Relaxed structures: amorphous SiO2/HfO2 with an oxide layer of 50% Ac and 50% Tm

Each slab has the added oxide between SiO2 below and HfO2 above. Learned potentials melted, quenched and relaxed it. DFT then relaxed only its middle, for up to 12 steps.

A slab (Ac4Hf24O108Si24Tm4), relaxed in r2SCAN:
164
Lattice="10.5 0 0 0 10.5 0 0 0 30" pbc="T T F"
O 7.371 4.934 5.479
O 4.651 5.591 5.45
O 1.428 1.684 5.726
O 9.384 2.866 5.72
O 2.756 3.813 5.687
O 6.246 7.569 5.665
O 9.777 0.232 5.99
Si 6.162 5.963 5.968
O 4.251 1.66 6.152
Si 10.389 1.69 6.294
O 6.855 2.518 6.33
Si 8.045 3.649 6.307
Si 3.29 5.213 6.269
O 2.093 6.323 6.281
O 6.211 10.37 6.291
Si 2.782 2.344 6.375
O 8.3 8.687 6.439
O 0.492 8.458 6.628
Si 6.706 8.83 6.611
Si 5.757 1.38 6.766
Si 9.676 9.382 6.874
Si 1.117 7.121 7.32
O 6.214 5.723 7.573
O 8.59 4.231 7.747
O 3.717 4.89 7.799
O 10.267 6.33 7.806
O 10.495 1.789 7.926
O 2.528 2.356 7.993
O 6.161 8.542 8.108
O 5.701 1.542 8.378
O 9.468 9.701 8.444
O 0.676 4.146 8.61
Si 9.78 4.975 8.572
Si 5.046 5.304 8.605
O 2.06 7.514 8.591
Si 1.121 2.605 8.767
O 5.241 3.88 9.535
Si 6.128 8.079 9.637
O 5.301 6.587 9.698
Si 5.511 2.232 9.802
Si 9.046 9.206 9.922
O 9.518 5.451 10.091
Si 1.53 8.052 10.087
O 7.733 8.174 10.052
O 1.204 2.084 10.281
O 10.493 8.575 10.342
O 2.612 9.245 10.408
O 4.404 1.174 10.484
O 5.234 9.102 10.538
O 6.919 2.147 10.625
O 8.631 0.028 10.737
O 1.436 6.684 11.004
Si 3.961 10.099 10.952
Si 0.077 5.712 11.359
Si 8.124 1.398 11.464
O 9.452 2.343 11.606
Si 0.54 2.693 11.649
O 0.791 4.277 11.614
O 3.693 10.231 12.507
O 9.76 6.181 12.61
O 7.551 1.016 12.898
O 1.358 2.12 12.931
Ac 4.426 6.023 13.014
O 3.195 4.1 13.481
O 10.009 8.865 13.807
Ac 5.238 0.754 14.109
Si 2.228 2.974 14.084
O 3.696 7.745 14.167
O 6.561 9.155 14.319
Ac 1.914 9.323 14.294
Tm 8.462 10.118 14.297
Ac 9.316 6.789 14.825
O 3.115 1.97 14.967
O 1.052 3.688 14.99
O 5.402 5.894 15.089
O 8.872 4.071 15.357
O 8.878 1.247 15.573
O 6.006 2.537 15.633
Tm 5.293 8.127 15.784
O 3.978 9.984 15.805
O 1.131 7.406 15.877
O 1.156 0.395 15.995
Si 10.331 3.837 15.995
O 7.527 7.452 16.411
Hf 7.756 2.636 16.502
Tm 4.92 4.331 16.451
O 9.307 9.38 16.544
O 0.107 5.263 16.841
O 6.627 9.804 16.937
Tm 3.045 1.041 17.038
O 2.821 5.5 17.015
Si 1.452 6.321 16.983
Si 7.923 8.815 17.148
Hf 10.184 0.692 17.172
O 10.123 2.807 17.203
O 6.858 4.235 17.396
O 3.613 3.081 17.736
O 8.137 1.404 18.229
O 4.956 8.105 18.314
O 1.267 0.931 18.521
O 1.112 6.592 18.589
O 4.601 0.636 18.661
O 8.007 8.92 18.77
O 4.849 5.4 18.869
O 8.317 6.2 18.917
Hf 5.98 9.694 18.905
Hf 2.957 4.522 19.029
Hf 10.007 5.009 19.082
Hf 6.786 4.752 19.32
O 1.035 3.741 19.382
O 8.654 3.714 19.716
O 6.253 3.022 20.144
Hf 8.11 1.827 20.207
Hf 4.632 7.191 20.178
Hf 4.647 1.747 20.337
Hf 1.374 1.855 20.291
O 3.027 8.404 20.293
O 3.213 3.118 20.411
Hf 8.24 7.612 20.381
Hf 1.284 7.549 20.456
O 6.281 8.44 20.526
O 10.048 8.502 20.463
O 6.488 0.557 20.666
O 9.964 1.135 20.695
O 2.913 5.879 20.688
O 10.158 5.916 20.802
O 2.921 0.671 20.86
O 6.504 5.991 20.854
O 1.228 1.838 22.449
O 4.723 1.837 22.443
O 8.232 1.84 22.441
O 1.229 7.087 22.445
O 4.726 7.088 22.445
O 8.229 7.091 22.442
O 1.227 4.565 22.639
O 4.724 4.566 22.634
O 8.226 4.568 22.635
O 1.229 9.814 22.637
O 4.725 9.816 22.641
O 8.228 9.82 22.637
Hf 2.976 0.434 22.934
Hf 6.476 0.433 22.928
Hf 9.98 0.436 22.93
Hf 2.975 5.686 22.93
Hf 6.475 5.685 22.928
Hf 9.976 5.685 22.928
Hf 1.226 3.101 24.03
Hf 4.724 3.099 24.024
Hf 8.226 3.099 24.023
Hf 1.227 8.35 24.028
Hf 4.726 8.349 24.029
Hf 8.227 8.352 24.025
O 2.977 1.811 24.403
O 6.477 1.81 24.394
O 9.976 1.81 24.4
O 6.473 4.249 24.45
O 2.976 7.06 24.4
O 6.478 7.06 24.397
O 9.977 7.062 24.397
O 2.976 4.252 24.456
O 9.974 4.251 24.454
O 2.975 9.501 24.461
O 6.477 9.501 24.454
O 9.977 9.503 24.454

A slab (Ac4Hf24O108Si24Tm4), relaxed in r2SCAN:
164
Lattice="10.5 0 0 0 10.5 0 0 0 30" pbc="T T F"
O 0.847 8.879 5.319
O 0.932 1.259 5.535
O 0.265 6.257 5.646
O 2.784 7.264 5.662
Si 1.23 7.497 6.09
O 1.045 3.868 6.24
Si 0.783 10.255 6.171
O 8.918 4.305 6.309
O 5.348 8.243 6.272
O 4.71 5.647 6.399
Si 4.135 7.156 6.519
Si 10.377 4.962 6.553
Si 1.398 2.364 6.664
O 9.794 10.191 6.767
O 8.168 1.87 6.89
O 2.973 2.084 6.966
O 4.761 0.127 7.056
O 6.418 3.913 7.087
O 2.071 10.156 7.189
Si 7.937 3.423 7.263
Si 5.804 9.42 7.34
O 7.31 9.97 7.272
Si 8.584 0.428 7.514
Si 3.33 0.616 7.595
Si 5.347 4.935 7.715
O 1.03 7.616 7.719
O 0.608 2.029 8.045
O 10.328 5.417 8.116
O 3.703 7.353 8.078
O 4.253 4.157 8.624
O 5.888 6.121 8.737
O 8.192 3.64 8.837
O 5.713 8.797 8.844
Si 0.256 6.779 8.884
O 9.165 0.664 9.036
Si 4.938 7.411 9.134
O 3.46 0.611 9.203
Si 0.005 1.577 9.434
O 9.578 7.713 9.426
O 1.141 6.313 10.147
Si 3.911 3.809 10.22
O 1.029 0.631 10.259
Si 8.763 3.732 10.342
O 2.723 2.698 10.37
O 10.017 2.712 10.425
Si 2.644 1.076 10.546
O 4.512 7.425 10.636
O 9.325 5.164 10.806
O 5.197 3.19 11.022
Ac 9.341 9.35 11.04
O 3.426 5.093 11.063
Si 0.191 5.79 11.361
O 7.712 3.314 11.454
O 6.875 9.94 11.519
O 3.127 0.419 11.921
Si 6.305 3.124 12.204
O 1.136 4.826 12.227
O 10.272 7.115 12.245
Ac 4.668 8.905 12.294
Si 2.648 5.392 12.459
O 2.362 7.005 12.848
O 0.928 9.308 12.927
Si 7.108 0.184 12.97
O 6.408 1.69 12.954
O 8.725 0.103 13.116
O 6.145 4.299 13.344
Si 0.928 7.742 13.283
O 1.257 2.161 13.636
O 3.625 4.849 13.622
O 5.308 6.951 13.691
Si 5.11 5.401 14.023
O 6.372 9.741 14.055
Tm 2.096 0.378 14.164
O 1.239 4.558 14.807
O 0.403 7.538 14.765
Tm 9.314 9.505 14.901
Si 1.079 3.002 14.99
O 3.837 10.416 15.432
O 0.559 10.374 15.596
O 5.338 5.326 15.661
O 10.162 2.728 15.823
O 8.387 0.612 15.92
Ac 5.322 8.371 15.997
O 2.027 2.089 16.082
O 8.19 8.116 16.062
Tm 1.327 6.084 16.175
O 2.826 7.808 16.464
Ac 8.088 3.879 16.576
O 9.621 5.631 16.56
O 2.973 4.829 16.939
Hf 0.241 1.173 17.111
Si 4.529 5.012 17.112
Tm 3.655 1.099 17.232
Hf 8.934 7.173 17.598
Hf 7.72 0.28 17.69
O 5.456 3.797 17.683
O 6.567 9.159 17.92
O 1.816 0.167 17.97
O 5.974 1.323 18
O 7.347 5.914 18.001
O 8.934 1.998 18.127
O 4.742 6.331 18.089
O 0.597 7.271 18.052
Hf 2.261 8.708 18.06
O 9.624 9.835 18.13
O 4.09 9.612 18.413
O 0.809 2.586 18.844
O 3.649 2.449 19.152
O 9.475 5.65 19.31
Hf 5.667 2.731 19.48
O 2.56 7.51 19.697
O 8.165 7.796 19.69
Hf 5.67 9.679 19.681
O 7.661 3.616 19.787
O 7.609 0.032 19.852
Hf 7.611 5.822 19.936
Hf 0.803 6.261 19.896
Hf 9.501 2.679 19.971
O 2.533 4.962 19.987
Hf 4.137 6.295 19.98
Hf 9.279 9.5 20.107
Hf 2.148 3.047 20.204
O 5.408 4.672 20.48
O 5.392 7.824 20.542
O 10.241 0.888 20.604
O 5.332 0.991 20.589
O 0.268 4.198 20.687
O 0.116 7.974 20.652
O 3.91 2.672 22.214
O 9.157 2.67 22.21
O 3.905 6.164 22.216
O 9.154 6.164 22.218
O 3.908 9.663 22.217
O 9.157 9.661 22.216
O 1.183 2.666 22.411
O 6.434 2.665 22.406
O 1.18 6.165 22.419
O 6.431 6.164 22.413
O 1.182 9.663 22.414
O 6.432 9.664 22.411
Hf 0.071 0.915 22.698
Hf 5.32 0.915 22.7
Hf 0.067 4.415 22.703
Hf 5.317 4.414 22.699
Hf 0.068 7.914 22.706
Hf 5.317 7.912 22.7
Hf 2.655 2.666 23.798
Hf 7.904 2.666 23.795
Hf 2.654 6.163 23.803
Hf 7.902 6.163 23.801
Hf 2.653 9.663 23.801
Hf 7.903 9.663 23.799
O 1.508 0.916 24.224
O 3.948 0.917 24.17
O 6.757 0.917 24.224
O 9.196 0.917 24.165
O 1.505 4.413 24.23
O 3.946 4.414 24.172
O 6.755 4.413 24.224
O 9.196 4.414 24.175
O 1.505 7.917 24.234
O 3.945 7.914 24.171
O 6.754 7.915 24.227
O 9.195 7.915 24.176
